Relaxed surfaces of Hf2ScSb (I-4)

Miller indices refer to the conventional cell with roughly a = 11.3 Å, c = 5.7 Å. A slab's termination, or an adsorbate's site, needn't be the most stable one. Unless it was free, the lattice is the bulk crystal's, which may come from another functional.

A (110) slab (16 Hf, 8 Sb and 8 Sc atoms), relaxed in r2SCAN+rVV10:
32
Lattice="5.6838 0 0 2.8419 7.945 0 0 0 29.2877" pbc="T T F"
Sc 5.772 2.516 7.81
Sb 2.934 2.133 7.919
Hf 4.306 7.727 7.957
Sc 2.823 5.013 8.154
Sb 5.655 5.313 8.438
Hf 7.361 7.808 9.242
Hf 4.291 3.201 10.395
Hf 1.116 1.486 10.545
Hf 4.019 6.447 10.795
Hf 7.138 4.772 10.902
Hf 4.49 0.133 12.187
Sb 2.707 2.612 12.725
Sc 5.552 3.001 13.229
Sb 5.78 5.878 13.282
Sc 2.926 5.379 13.674
Hf 1.339 0.258 13.847
Hf 7.023 7.687 15.441
Sc 2.926 2.566 15.614
Sb 5.78 2.067 16.006
Sc 5.552 4.944 16.059
Sb 2.707 5.333 16.563
Hf 4.49 7.812 17.1
Hf 1.454 3.173 18.386
Hf 4.019 1.498 18.492
Hf 6.8 6.459 18.743
Hf 4.291 4.744 18.892
Hf 1.677 0.137 20.046
Sb 5.655 2.632 20.849
Sc 2.823 2.932 21.134
Hf 4.306 0.218 21.33
Sb 2.934 5.812 21.369
Sc 5.772 5.429 21.477

A (101) slab (24 Hf, 12 Sb and 12 Sc atoms), relaxed in r2SCAN+rVV10 with the first 20 atoms held:
48
Lattice="8.438 0 0 0.9572 8.3836 0 0 0 30.0036" pbc="T T F"
Hf 7.705 4.107 11.733
Sc 4.63 4.537 12.36
Hf 6.463 7.309 12.572
Sb 1.458 0.792 13.096
Hf 0.842 6.739 13.443
Sc 1.491 3.595 13.815
Hf 7.219 1.68 13.917
Sc 4.144 1.433 14.088
Hf 4.035 6.843 14.327
Hf 6.967 4.923 14.558
Sb 4.035 4.109 15.186
Hf 7.214 7.73 15.596
Sc 0.868 0.369 15.906
Hf 1.569 5.687 16.192
Sb 8.507 3.164 16.308
Sb 3.658 0.161 16.651
Hf 5.79 2.399 16.805
Sc 2.715 2.829 17.432
Hf 4.549 5.601 17.644
Sb 8.938 7.467 18.167
Hf 7.474 0.772 7.854
Sb 3.518 2.391 7.89
Hf 1.7 0.197 8.676
Sc 3.26 5.27 8.696
Hf 0.69 3.135 8.834
Sc 6.135 3.112 9.024
Hf 4.996 0.188 9.313
Hf 8.8 6.665 9.636
Sb 5.917 5.796 9.993
Hf 8.168 1.014 10.701
Sc 2.797 2.07 10.819
Hf 3.504 7.355 11.118
Sb 1.983 4.844 11.223
Sb 5.558 1.891 11.601
Hf 7.378 5.009 18.434
Sc 8.08 1.919 18.967
Hf 6.281 8.366 18.965
Sc 3.181 8.144 19.169
Hf 2.112 5.191 19.44
Hf 5.168 3.141 19.594
Sb 2.24 2.521 20.476
Hf 5.285 6.014 20.485
Sc 8.304 7.075 20.988
Hf 7.932 4.092 21.092
Hf 4.046 0.435 21.58
Sb 6.672 1.52 21.656
Sb 2.74 6.814 21.861
Sc 0.912 1.068 22.415

A (121) slab (24 Hf, 12 Sb and 12 Sc atoms), relaxed in r2SCAN+rVV10 with the first 18 atoms held:
48
Lattice="8.438 0 0 2.8715 11.2946 0 0 0 26.157" pbc="T T F"
Hf 8.377 8.717 11.128
Sc 2.783 1.019 11.265
Sc 3.405 4.841 11.685
Hf 8.171 0.245 12.001
Sc 6.058 2.786 12.411
Hf 5.398 9.447 12.386
Hf 9.133 3.084 12.453
Sc 6.544 6.335 12.562
Hf 9.619 6.233 13.315
Sb 3.898 7.14 13.415
Hf 4.993 0.022 13.533
Sb 3.372 2.659 13.586
Sb 7.863 8.488 13.994
Hf 10.796 9.498 14.189
Hf 1.799 0.326 14.37
Sb 7.486 4.302 14.457
Hf 7.42 1.226 14.892
Sc 4.697 4.823 15.029
Sc 3.828 8.639 7.544
Sc 1.487 0.864 7.912
Hf 9.25 7.855 8.42
Sc 7.024 10.271 8.534
Sc 4.616 2.277 8.684
Hf 3.286 5.904 8.756
Hf 10.188 10.606 8.807
Sb 2.002 3.331 9.485
Hf 5.952 7.573 9.709
Hf 7.781 2.269 9.811
Sb 5.952 4.65 9.903
Sb 4.378 10.14 9.891
Hf 8.954 5.726 10.461
Sb 5.526 0.463 10.722
Hf 2.755 7.896 10.753
Sc 5.296 8.647 15.496
Hf 1.668 4.045 15.592
Hf 4.439 1.85 16.19
Sc 8.038 6.636 16.203
Hf 2.674 6.854 16.275
Sc 8.401 10.122 16.449
Hf 2.992 10.149 16.998
Hf 6.915 3.817 17.225
Sb 5.697 10.969 17.317
Sb 5.404 6.407 17.467
Hf 1.168 2.04 17.593
Hf 3.593 4.134 17.773
Sb 6.83 1.047 17.901
Hf 9.398 5.081 18.305
Sb 9.549 8.108 18.334

A (301) slab (32 Hf, 16 Sb and 16 Sc atoms), relaxed in r2SCAN+rVV10 with the first 23 atoms held:
64
Lattice="11.236 0 0 5.618 10.2103 0 0 0 27.4247" pbc="T T F"
Hf 10.271 6.347 11.749
Sc 7.308 4.828 11.763
Sc 5.921 1.528 11.975
Hf 10.086 3.247 12.239
Sc 3.928 4.495 12.268
Sc 5.315 8.134 12.28
Hf 9.17 9.684 12.428
Sb 10.856 0.648 13.326
Hf 2.066 2.276 13.341
Sb 7.933 7.236 13.257
Hf 12.201 5.082 13.67
Hf 12.386 9.055 13.755
Sb 14.539 6.818 13.891
Sb 5.998 3.564 14.065
Hf 8.037 1.557 14.224
Hf 8.817 4.749 14.547
Hf 4.653 0.883 14.876
Sc 7.308 9.574 14.89
Sc 5.921 6.274 15.102
Sc 10.933 2.67 15.407
Hf 10.086 7.993 15.366
Sc 15.164 9.241 15.395
Hf 3.552 4.22 15.555
Sb 8.809 7.553 7.52
Sb 11.462 4.278 7.619
Hf 6.829 9.777 7.84
Hf 2.226 2.297 8.204
Hf 14.086 5.395 8.529
Sc 13.112 10.128 8.599
Hf 10.411 1.682 8.849
Sc 11.424 6.998 8.779
Sc 5.154 3.306 8.999
Sc 9.546 10.035 9.051
Hf 9.245 5.004 9.337
Hf 15.77 8.785 9.362
Sb 7.842 2.545 9.939
Sb 5.256 6.041 10.076
Hf 7.714 7.758 10.198
Hf 12.348 4.239 10.621
Hf 0.988 0.375 10.679
Sb 3.353 2.054 10.827
Sb 11.609 9.047 10.893
Hf 13.641 7.027 11.043
Hf 8.805 0.103 11.415
Sb 2.255 1.766 16.401
Sb 10.856 5.381 16.5
Hf 13.283 7.022 16.493
Hf 6.866 3.553 16.787
Hf 12.119 9.893 16.811
Sb 8.985 1.342 16.99
Hf 8.071 6.25 17.398
Sb 6.017 8.38 17.49
Hf 8.95 9.534 17.59
Hf 4.662 5.609 17.883
Hf 4.624 2.385 18.144
Sc 12.962 4.096 18.114
Sc 11.49 0.953 18.398
Hf 14.412 8.955 18.524
Sc 9.532 3.733 18.64
Sc 10.971 7.386 18.629
Hf 7.361 1.511 19.306
Hf 6.723 4.293 19.531
Sb 13.613 6.443 19.58
Sb 10.721 10.085 19.733

A (211) slab (24 Hf, 12 Sb and 12 Sc atoms), relaxed in r2SCAN+rVV10 with the first 20 atoms held:
48
Lattice="8.438 0 0 -2.8715 11.2946 0 0 0 26.5524" pbc="T T F"
Sb 2.489 7.592 11.265
Sc 6.613 1.099 11.353
Sc 5.033 9.05 11.406
Hf 1.975 4.729 11.523
Hf 4.954 5.995 12.24
Hf -0.443 7.798 12.272
Hf -1.181 10.694 12.781
Sc 1.894 9.942 12.891
Sb 6.023 3.438 12.969
Sc 3.337 2.264 13.109
Hf 0.262 2.309 13.406
Sb 4.54 10.803 13.687
Hf 2.488 7.161 14.098
Hf -0.69 5.631 14.336
Hf 5.682 8.001 14.393
Sb 1.909 4.326 14.603
Sb 3.446 0.102 15.029
Sc 4.698 4.903 15.118
Sc 5.99 1.559 15.17
Hf 0.061 8.533 15.288
Sb 4.313 3.621 7.432
Sc 6.891 5.063 7.747
Hf 6.889 2.317 8.597
Hf 1.388 4.008 8.61
Sb 5.1 10.964 9.05
Sc 3.654 6.092 9.071
Hf 0.662 6.783 9.267
Sc 2.363 9.693 9.281
Sb 6.331 6.989 9.819
Hf -0.786 9.686 9.887
Hf 4.465 3.356 10.308
Hf 1.197 1.818 10.633
Sb 3.826 0.496 10.744
Hf -0.82 4.24 10.675
Hf 0.576 0.309 15.909
Hf 3.009 9.793 15.977
Hf -0.162 3.169 16.537
Sc 2.911 2.429 16.791
Sb 4.064 7.19 16.84
Sc 1.398 5.977 16.925
Hf 6.776 6.141 17.044
Sb 5.583 3.356 17.615
Hf 5.832 9.434 17.775
Hf 0.386 10.722 17.76
Hf 6.655 0.5 17.936
Hf 0.979 1.007 18.645
Sb -0.118 7.984 18.577
Sc 2.71 8.897 18.808

A (312) slab (40 Hf, 20 Sb and 20 Sc atoms), relaxed in r2SCAN+rVV10 with the first 31 atoms held:
80
Lattice="8.438 0 0 -3.8286 19.1588 0 0 0 26.9787" pbc="T T F"
Sc 4.076 5.042 11.335
Sb -0.005 7.867 11.323
Hf 0.574 10.746 11.384
Hf 3.997 1.883 11.553
Sb 2.626 14.398 11.697
Sc -1.449 17.213 11.672
Hf 3.768 11.512 11.839
Sb 1.237 18.392 11.765
Hf 7.038 3.645 11.939
Sc 2.784 8.332 11.941
Hf 3.914 17.199 11.972
Hf -1.854 11.857 12.821
Sc 0.937 5.626 12.967
Hf 6.3 6.385 13.007
Sb -1.34 14.716 13.13
Hf 6.791 1.115 13.537
Sb -2.877 18.941 13.542
Hf 1.531 2.662 13.604
Sc 1.204 16.117 13.555
Hf 1.126 12.957 13.772
Sb 3.583 6.314 13.917
Sc -0.492 9.129 13.891
Sb 2.195 10.307 13.985
Hf 4.725 3.427 14.058
Sc 3.741 0.247 14.16
Hf 4.872 9.115 14.191
Hf 4.166 14.719 14.158
Hf 7.541 3.773 15.04
Sc -1.935 16.7 15.187
Hf 3.428 17.459 15.226
Sb -0.382 6.631 15.349
Hf 0.64 0.741 7.869
Sc 2.719 2.731 8.519
Sb 0.508 11.578 8.606
Hf -0.253 3.329 8.805
Sb -0.968 15.891 9.033
Sc 3.095 13.082 9.103
Hf -0.607 18.912 9.149
Hf -3.427 17.468 9.345
Sb 5.428 3.253 9.359
Sc 1.399 6.116 9.404
Sb 4.143 7.409 9.405
Hf 3.034 10.111 9.44
Sc 1.883 16.494 9.652
Hf 6.699 0.566 9.809
Hf 6.01 11.78 9.81
Hf 6.698 5.947 9.971
Sc -0.031 13.673 10.704
Hf 5.364 14.532 10.743
Hf 1.012 0.862 10.774
Sb 1.571 3.705 10.961
Hf 5.81 9.211 11.376
Hf 3.946 12.152 15.7
Sb -1.869 10.763 15.844
Hf -1.296 13.659 15.817
Sc 2.18 8.083 15.852
Hf 2.031 4.888 15.98
Sc 0.414 0.995 16.18
Sb 3.062 2.203 16.185
Hf 1.817 14.427 16.22
Hf 5.799 1.171 16.32
Hf 5.18 6.635 16.278
Sb 0.788 17.417 16.385
Sc 0.941 11.261 16.473
Hf 4.703 14.772 17.065
Hf 4.491 9.33 17.509
Sc -0.863 8.5 17.608
Hf 4.839 4.102 17.688
Sb -3.245 17.618 17.725
Hf -0.599 5.368 17.879
Hf -1.011 15.689 17.967
Sc -0.774 19.154 17.987
Sb 7.346 2.562 18.233
Hf 2.847 6.415 18.302
Sc -2.375 12.116 18.347
Hf 3.015 12.12 18.416
Sc 1.779 3.278 18.571
Sb 1.815 9.284 18.627
Sb 0.342 13.3 18.569
Hf 5.604 6.746 19.099

A (001) slab (32 Hf, 16 Sb and 16 Sc atoms), relaxed in r2SCAN+rVV10:
64
Lattice="11.236 0 0 0 11.236 0 0 0 26.2538" pbc="T T F"
Hf 2.158 1.794 7.8
Hf 9.078 9.442 7.8
Hf 10.348 1.061 8.076
Hf 0.888 10.175 8.076
Sb 5.273 2.41 8.53
Sb 5.963 8.826 8.53
Sc 0.382 3.907 8.779
Sb 8.936 5.101 8.777
Sb 2.3 6.135 8.777
Sc 10.854 7.329 8.779
Sc 7.25 0.241 9.006
Sc 3.986 10.995 9.006
Hf 3.203 3.6 10.189
Hf 8.033 7.636 10.189
Hf 1.165 0.869 10.345
Hf 9.124 2.483 10.299
Hf 2.112 8.753 10.299
Hf 10.071 10.367 10.345
Hf 6.607 4.488 10.573
Hf 4.629 6.748 10.573
Sc 5.287 1.718 11.47
Sc 5.949 9.518 11.47
Sb 0.384 3.348 11.641
Sb 10.852 7.888 11.641
Sc 9.497 5.315 11.712
Sc 1.739 5.921 11.712
Sb 7.868 0.421 11.901
Sb 3.368 10.815 11.901
Hf 4.468 4.656 12.816
Hf 6.768 6.58 12.816
Hf 7.663 3.209 13.055
Hf 3.573 8.027 13.055
Hf 2.409 2.045 13.199
Hf 8.827 9.191 13.199
Hf 10.274 1.15 13.437
Hf 0.962 10.086 13.437
Sb 5.197 2.25 14.353
Sb 6.039 8.986 14.353
Sc 0.303 3.879 14.542
Sc 10.933 7.357 14.542
Sb 8.966 5.234 14.612
Sb 2.27 6.002 14.612
Sc 7.336 0.331 14.784
Sc 3.9 10.905 14.784
Hf 1.13 0.989 15.681
Hf 10.106 10.247 15.681
Hf 6.487 4.453 15.909
Hf 4.749 6.783 15.909
Hf 3.135 3.506 15.955
Hf 8.101 7.73 15.955
Hf 9.218 2.415 16.064
Hf 2.018 8.821 16.064
Sc 5.377 1.632 17.247
Sc 5.859 9.604 17.247
Sb 0.517 3.318 17.477
Sc 9.525 5.236 17.475
Sc 1.711 6 17.475
Sb 10.719 7.918 17.477
Sb 8.028 0.345 17.724
Sb 3.208 10.891 17.724
Hf 4.557 4.73 18.178
Hf 6.679 6.506 18.178
Hf 7.412 3.46 18.454
Hf 3.824 7.776 18.454

A (231) slab (32 Hf, 16 Sb and 16 Sc atoms), relaxed in r2SCAN+rVV10 with the first 21 atoms held:
64
Lattice="8.438 0 0 -3.6522 15.5606 0 0 0 26.771" pbc="T T F"
Hf 5.398 8.809 12.014
Sb -2.195 13.472 12.089
Sc 3.405 4.17 12.448
Sb 1.92 15.277 12.536
Hf -0.574 10.901 12.675
Sc 6.544 5.832 12.938
Sc 2.783 0.36 12.965
Hf 4.67 11.398 13.413
Hf 0.695 2.651 13.619
Sb 3.898 6.819 13.571
Sc 6.058 2.352 13.65
Hf 1.181 5.915 13.693
Hf 1.854 12.398 13.702
Sb -0.575 8.268 13.806
Hf 2.358 9.294 13.751
Hf 4.519 15.348 13.867
Hf -1.126 13.41 14.747
Sb 3.372 2.513 14.821
Sc 5.32 8.771 15.181
Sb -0.952 4.318 15.268
Hf 1.34 15.502 15.407
Sc 3.773 6.695 7.678
Sc -1.326 8.475 8.209
Hf 0.828 6.199 8.624
Hf 1.681 8.886 8.612
Sb 4.435 9.023 9.245
Hf 3.341 4.42 9.428
Sb -0.108 10.731 9.691
Sc -2.205 14.991 9.696
Hf 5.928 6.337 9.925
Sc 4.639 0.996 10.135
Sc 5.608 11.449 10.219
Sb 1.995 2.157 10.674
Sb 5.969 3.552 10.798
Hf 2.78 6.94 10.773
Sc 0.484 13.344 10.836
Hf -0.074 7.793 10.978
Hf 3.622 13.658 10.956
Hf 0.477 4.691 11.109
Hf 2.585 10.758 11.189
Hf 7.797 1.231 11.266
Sc 4.732 4.932 15.694
Sc -0.012 10.432 15.767
Hf 1.778 0.471 16.183
Hf 1.67 4.344 16.437
Sc -0.393 7.004 16.392
Hf 2.689 7.227 16.407
Hf 3.017 10.514 16.368
Sb 5.73 11.412 16.401
Hf 7.409 1.516 16.518
Hf 4.239 14 16.467
Sb 1.351 12.874 16.665
Hf 4.444 2.392 17.538
Sb 5.418 7.102 17.656
Sc -1.277 13.494 17.856
Hf 6.945 4.541 18.084
Sb 1.125 8.947 18.128
Sc 1.955 15.166 18.406
Hf 3.609 4.98 18.512
Hf 0.221 0.014 18.84
Hf 0.978 6.016 18.826
Hf 1.204 2.904 18.9
Sb 2.95 0.512 19.237
Sb 6.767 2.07 19.513

A (100) slab (16 Hf, 8 Sb and 8 Sc atoms), relaxed in r2SCAN+rVV10:
32
Lattice="5.6838 0 0 0 11.236 0 0 0 25.6307" pbc="T T F"
Sb 2.716 7.981 7.42
Sc 5.611 7.52 7.541
Hf 4.644 0.876 8.467
Hf 1.351 10.278 8.688
Sc 2.923 5.336 8.805
Sb 0.088 5.127 9.216
Hf 1.395 2.428 9.282
Hf 4.268 9.227 9.619
Hf 1.44 7.625 10.335
Sb 2.975 0.439 10.691
Hf 4.164 3.184 10.681
Sc 0.121 0.315 11.226
Hf 3.952 6.505 11.616
Hf 1.624 4.493 11.781
Sb 5.519 8.828 12.417
Sc 2.682 9.473 12.441
Sc 2.682 1.763 13.189
Sb 5.519 2.408 13.213
Hf 1.624 6.743 13.85
Hf 3.952 4.731 14.014
Sc 0.121 10.921 14.405
Hf 4.164 8.052 14.95
Sb 2.975 10.797 14.94
Hf 1.44 3.611 15.296
Hf 4.268 2.009 16.012
Hf 1.395 8.808 16.349
Sb 0.088 6.109 16.414
Sc 2.923 5.9 16.825
Hf 1.351 0.958 16.943
Hf 4.644 10.36 17.164
Sc 5.611 3.716 18.089
Sb 2.716 3.255 18.211

A (120) slab (40 Hf, 20 Sb and 20 Sc atoms), relaxed in r2SCAN+rVV10:
80
Lattice="5.6838 0 0 0 25.1244 0 0 0 29.2936" pbc="T T F"
Sc 5.611 7.953 7.58
Sb 2.729 7.913 7.823
Hf 1.561 10.54 8.227
Sb 2.964 12.903 8.857
Sc 0.128 13.302 8.921
Hf 3.873 3.939 9.084
Hf 1.357 5.599 9.149
Hf 4.578 10.304 9.403
Sb 0.09 24.991 9.813
Hf 1.444 2.444 10.027
Hf 4.282 6.926 10.107
Sc 2.846 15.589 10.086
Sc 2.871 24.548 10.187
Sb 5.676 15.809 10.4
Hf 1.153 8.531 10.515
Hf 4.369 18.282 10.919
Hf 1.113 11.461 11.173
Sb 5.484 4.494 11.322
Hf 4.22 1.852 11.384
Hf 4.307 13.153 11.563
Sc 2.872 20.831 11.645
Sc 2.648 4.622 11.822
Hf 1.71 17.862 12.126
Sb 0.025 20.474 12.062
Sc 0.001 23.325 12.217
Hf 4.496 9.703 12.323
Hf 1.463 14.493 12.584
Hf 1.363 0.886 12.664
Sb 2.937 7.305 12.74
Sb 2.83 23.45 12.897
Sc 0.081 6.736 13.024
Hf 4.03 16.075 13.036
Sb 2.711 11.868 13.572
Sc 0.116 3.428 13.917
Hf 1.319 9.318 13.955
Hf 3.995 18.895 13.965
Sb 2.964 2.816 14.097
Sc 5.555 12.078 14.198
Hf 4.543 0.422 14.315
Hf 1.629 20.763 14.519
Hf 4.471 21.948 14.775
Hf 1.701 17.165 14.978
Sc 2.713 5.509 15.096
Sb 0.122 14.771 15.196
Hf 4.161 8.27 15.338
Hf 1.153 23.816 15.328
Sc 2.958 14.159 15.376
Sb 5.553 5.719 15.722
Hf 1.188 1.512 16.257
Sc 2.923 10.851 16.269
Sb 5.672 19.261 16.396
Sb 0.095 10.283 16.554
Hf 4.205 16.701 16.629
Hf 4.305 3.094 16.709
Hf 1.654 7.884 16.971
Sc 2.842 19.386 17.077
Sb 2.867 22.237 17.231
Hf 4.552 24.85 17.168
Sc 5.49 12.965 17.471
Sc 0.03 21.881 17.648
Hf 1.465 4.434 17.73
Hf 1.378 15.735 17.909
Sb 2.642 13.093 17.972
Hf 3.955 6.126 18.121
Hf 1.527 24.43 18.374
Hf 3.995 9.056 18.779
Sb 2.834 1.778 18.894
Sc 0.029 18.164 19.106
Sc 0.004 1.998 19.208
Hf 1.44 10.661 19.187
Hf 4.285 15.143 19.266
Sb 2.932 17.72 19.481
Hf 1.736 7.284 19.89
Hf 4.199 11.988 20.144
Hf 1.031 13.648 20.21
Sc 2.97 4.285 20.373
Sb 0.122 4.684 20.437
Hf 4.403 7.047 21.067
Sb 5.571 9.674 21.471
Sc 2.769 9.634 21.714

A (120) slab (56 Hf, 28 Sb and 28 Sc atoms), relaxed in r2SCAN+rVV10:
112
Lattice="5.6838 0 0 0 25.1244 0 0 0 34.3185" pbc="T T F"
Sc 5.627 7.9 7.645
Sb 2.745 7.849 7.873
Hf 1.579 10.472 8.284
Sb 2.984 12.821 8.89
Sc 0.143 13.209 8.943
Hf 3.878 3.892 9.145
Hf 1.365 5.554 9.203
Hf 4.602 10.256 9.478
Sb 0.104 24.929 9.937
Hf 1.454 2.391 10.118
Sc 2.831 15.485 10.068
Hf 4.301 6.892 10.165
Sc 2.888 24.52 10.252
Sb 5.661 15.699 10.41
Hf 1.168 8.499 10.565
Hf 4.316 18.16 10.728
Hf 1.149 11.435 11.256
Hf 4.224 1.817 11.449
Sb 5.494 4.462 11.378
Sc 2.911 20.844 11.364
Sb 0.068 20.413 11.465
Hf 4.313 13.088 11.621
Sc 2.663 4.611 11.875
Hf 1.677 17.844 11.963
Sc 5.598 23.179 12.314
Hf 4.525 9.714 12.411
Hf 1.46 14.469 12.624
Hf 1.362 0.81 12.753
Sb 2.962 7.318 12.795
Sb 2.747 23.327 12.915
Sc 0.107 6.736 13.042
Hf 4.026 16.079 13.02
Sb 2.724 11.872 13.694
Hf 3.948 19.017 13.695
Sc 0.134 3.394 13.956
Sb 2.976 2.772 14.135
Hf 1.352 9.314 14.066
Hf 1.456 20.733 14.083
Sc 5.568 12.075 14.3
Hf 4.515 0.308 14.385
Hf 1.664 17.202 14.85
Hf 4.311 22.059 14.994
Sc 2.768 5.528 15.107
Sb 0.104 14.787 15.233
Hf 4.212 8.325 15.414
Hf 1.191 23.645 15.445
Sc 2.933 14.193 15.469
Sb 5.599 5.752 15.711
Sb 5.563 19.405 16.097
Hf 1.17 1.413 16.206
Sc 2.943 10.931 16.462
Hf 4.19 16.824 16.479
Hf 4.364 3.108 16.671
Sb 0.116 10.345 16.69
Sc 2.723 19.608 16.715
Hf 1.694 7.915 17.042
Hf 4.536 24.747 17.276
Hf 1.522 4.43 17.648
Sc 5.565 13.054 17.603
Sb 2.958 22.317 17.628
Hf 1.348 15.838 17.84
Sc 0.101 21.731 17.856
Hf 4.012 6.124 18.113
Sb 2.721 13.257 18.221
Sb 2.757 1.786 18.607
Sc 0.091 18.469 18.85
Hf 4.033 9.017 18.873
Hf 1.37 24.337 18.904
Sb 2.946 17.875 19.086
Sc 5.61 2.009 19.212
Hf 1.469 10.602 19.324
Hf 4.506 15.459 19.468
Hf 1.673 7.229 19.934
Sc 2.726 20.587 20.019
Sb 0.134 4.765 20.184
Hf 4.298 11.929 20.236
Hf 4.194 23.348 20.253
Sc 2.976 4.144 20.362
Hf 1.106 13.645 20.624
Sb 5.566 20.79 20.625
Sc 2.949 0.802 21.277
Hf 1.184 16.583 21.299
Sb 5.589 9.335 21.403
Sb 0.12 0.22 21.523
Hf 4.204 6.727 21.566
Hf 4.302 18.192 21.694
Hf 1.683 22.948 21.907
Sc 2.756 9.483 22.004
Sc 5.504 2.926 22.444
Hf 4.519 14.818 22.355
Hf 1.471 19.573 22.697
Sb 2.652 3.076 22.941
Hf 1.382 5.72 22.87
Sb 2.909 12.248 22.853
Sc 0.07 11.818 22.955
Hf 3.99 21.227 23.062
Hf 1.474 14.501 23.591
Hf 4.01 24.162 23.753
Sb 2.819 16.963 23.909
Sc 0.046 8.141 24.066
Hf 1.459 0.645 24.154
Hf 4.296 5.147 24.201
Sc 5.673 17.177 24.25
Sb 2.946 7.733 24.381
Hf 1.76 22.406 24.84
Hf 4.207 1.983 25.115
Hf 1.036 3.645 25.173
Sc 2.985 19.453 25.375
Sb 0.142 19.841 25.428
Hf 4.421 22.189 26.034
Sb 5.587 24.812 26.446
Sc 2.785 24.761 26.674

A (132) slab (40 Hf, 20 Sb and 20 Sc atoms), relaxed in r2SCAN+rVV10 with the first 33 atoms held:
80
Lattice="8.438 0 0 3.8286 19.1588 0 0 0 27.475" pbc="T T F"
Sb 8.82 16.382 11.643
Hf 4.993 0.087 11.748
Sc 5.654 12.584 11.939
Sc 6.544 6.468 12.036
Hf 11.753 17.333 12.033
Sb 3.372 2.661 12.318
Hf 5.398 9.553 12.475
Hf 2.604 11.68 12.508
Hf 1.799 0.22 12.628
Hf 9.619 6.219 12.754
Sb 3.898 7.089 13.03
Sc 6.277 16.249 13.101
Hf 7.42 1 13.317
Sc 8.93 14.092 13.41
Sb 7.486 4.102 13.495
Hf 3.566 14.375 13.51
Sb 7.863 8.297 13.863
Hf 7.864 11.161 13.967
Sc 4.697 4.5 14.158
Hf 2.358 9.248 14.253
Sc 9.415 17.542 14.255
Sb 6.243 13.736 14.537
Hf 4.441 1.468 14.694
Hf 1.647 3.596 14.728
Hf 4.67 11.294 14.847
Hf 4.053 17.293 14.974
Sb 6.769 18.163 15.25
Sc 5.32 8.164 15.321
Hf 10.292 12.075 15.536
Sc 7.973 6.007 15.63
Hf 2.609 6.291 15.729
Sb 10.358 15.176 15.714
Sb 6.906 0.213 16.082
Sc 3.828 9.775 7.565
Sc 4.735 3.475 7.721
Hf 3.275 6.856 8.202
Sb 2.05 4.142 8.336
Hf 9.241 8.823 8.296
Hf 7.837 3.112 8.648
Sc 4.366 13.123 8.618
Sc 7.022 11.17 8.868
Sb 5.584 1.067 8.958
Sb 6.064 5.435 9.166
Hf 10.182 11.451 9.174
Hf 5.948 8.311 9.496
Sc 2.733 1.552 9.705
Sc 7.524 14.426 9.715
Hf 9.015 6.311 9.857
Sb 4.359 10.759 10.17
Hf 8.136 0.683 10.446
Hf 6.178 17.764 10.378
Hf 2.756 8.38 10.58
Sb 4.858 15.196 10.671
Sc 3.48 5.215 10.787
Hf 10.649 14.109 10.771
Hf 8.351 9.16 11.12
Sc 6.039 3.06 11.166
Hf 0.714 3.339 11.279
Sb 8.4 12.18 11.299
Hf 6.914 3.084 16.165
Hf 1.324 1.176 16.372
Sc 7.601 15.557 16.378
Sc 8.416 9.402 16.578
Hf 4.545 14.647 16.73
Hf 3.631 3.273 16.807
Sb 5.362 5.604 16.852
Hf 7.329 12.402 16.924
Hf 3.003 9.311 17.127
Hf 0.941 4.133 17.523
Sc 4.27 0.079 17.56
Sb 5.717 10.043 17.59
Sc 10.934 17.089 17.834
Sb 9.514 7.065 18.043
Hf 5.505 17.124 18.011
Hf 4.055 12.304 18.29
Hf 9.792 14.148 18.325
Sb 9.712 11.294 18.455
Hf 6.478 14.351 18.889
Sb 8.32 16.668 19.115
Hf 3.828 15.107 19.541

A (111) slab (40 Hf, 20 Sb and 20 Sc atoms), relaxed in r2SCAN+rVV10 with the first 25 atoms held:
80
Lattice="12.5918 0 0 -2.5656 12.3277 0 0 0 26.1417" pbc="T T F"
Sb 0.994 6.076 10.997
Hf 2.775 12.072 11.232
Sc 6.072 11.688 11.293
Hf 0.107 0.236 11.46
Sb 4.18 9.505 11.489
Sc -0.271 3.525 11.708
Hf 1.385 8.946 12.123
Hf 5.958 5.564 12.693
Hf 10.089 1.713 12.839
Sc 2.745 4.704 12.849
Sc 6.612 8.72 12.933
Hf -1.55 9.574 13.063
Sb 8.312 11.058 13.082
Sb 1.671 1.997 13.215
Hf 0.503 11.76 13.215
Sb 7.29 0.956 13.309
Hf 4.753 2.288 13.252
Hf 9.07 6.952 13.543
Sc -0.224 6.567 13.604
Sb 10.476 4.385 13.8
Hf 3.837 7.443 13.771
Sc 3.459 10.732 14.019
Hf 7.68 3.826 14.434
Hf 12.254 0.443 15.005
Hf 1.227 8.92 15.15
Hf 3.888 7.142 7.736
Sc 5.309 2.649 8.194
Hf 8.299 3.507 8.296
Sc 9.038 6.748 8.291
Sb -1.576 8.981 8.253
Sb 1.62 12.221 8.386
Hf 0.983 7.413 8.545
Sb 7.345 11.424 8.525
Hf -2.326 11.892 8.554
Hf 7.322 0.433 8.732
Sc 2.382 4.639 8.79
Sb 0.43 2.361 9.032
Hf 11.505 4.913 9.017
Hf 2.811 9.642 9.002
Hf 6.254 5.497 9.164
Sc 5.958 8.812 9.183
Hf 10.208 1.857 9.892
Hf -0.261 10.646 10.41
Sc 2.845 1.442 10.527
Sc 9.054 9.845 10.451
Hf 3.786 6.849 10.556
Sb 4.493 3.838 10.744
Hf 7.236 2.476 10.837
Sb 7.897 7.195 10.883
Hf 11.01 7.429 10.888
Hf 9.318 4.616 10.967
Sc 0.31 3.597 15.237
Sc 6.484 11.959 15.226
Hf 4.748 4.41 15.393
Sb 2.007 5.953 15.379
Hf 6.81 6.674 15.498
Sb 5.406 9.247 15.515
Sb -1.574 8.102 15.644
Hf 8.525 9.51 15.551
Hf 2.82 1.85 15.862
Sc 6.167 1.44 16.016
Sb 1.622 11.634 16.019
Hf 10.147 2.37 16.276
Sc 9.746 5.614 16.399
Hf -1.166 10.925 16.613
Hf 3.372 7.779 17.179
Hf 7.385 3.936 17.365
Hf 0.472 1.598 17.538
Sc 0.289 6.926 17.524
Sc 3.972 10.85 17.588
Hf 8.518 11.633 17.55
Hf 2.233 4.262 17.708
Sb 8.412 0.766 17.956
Sb -0.771 4.181 17.996
Hf 6.749 9.129 18.022
Sb 4.701 2.953 18.101
Hf 1.254 9.638 18.208
Sc 9.836 8.815 18.347
Sb 7.824 6.543 18.49
Sc 3.371 0.325 18.563
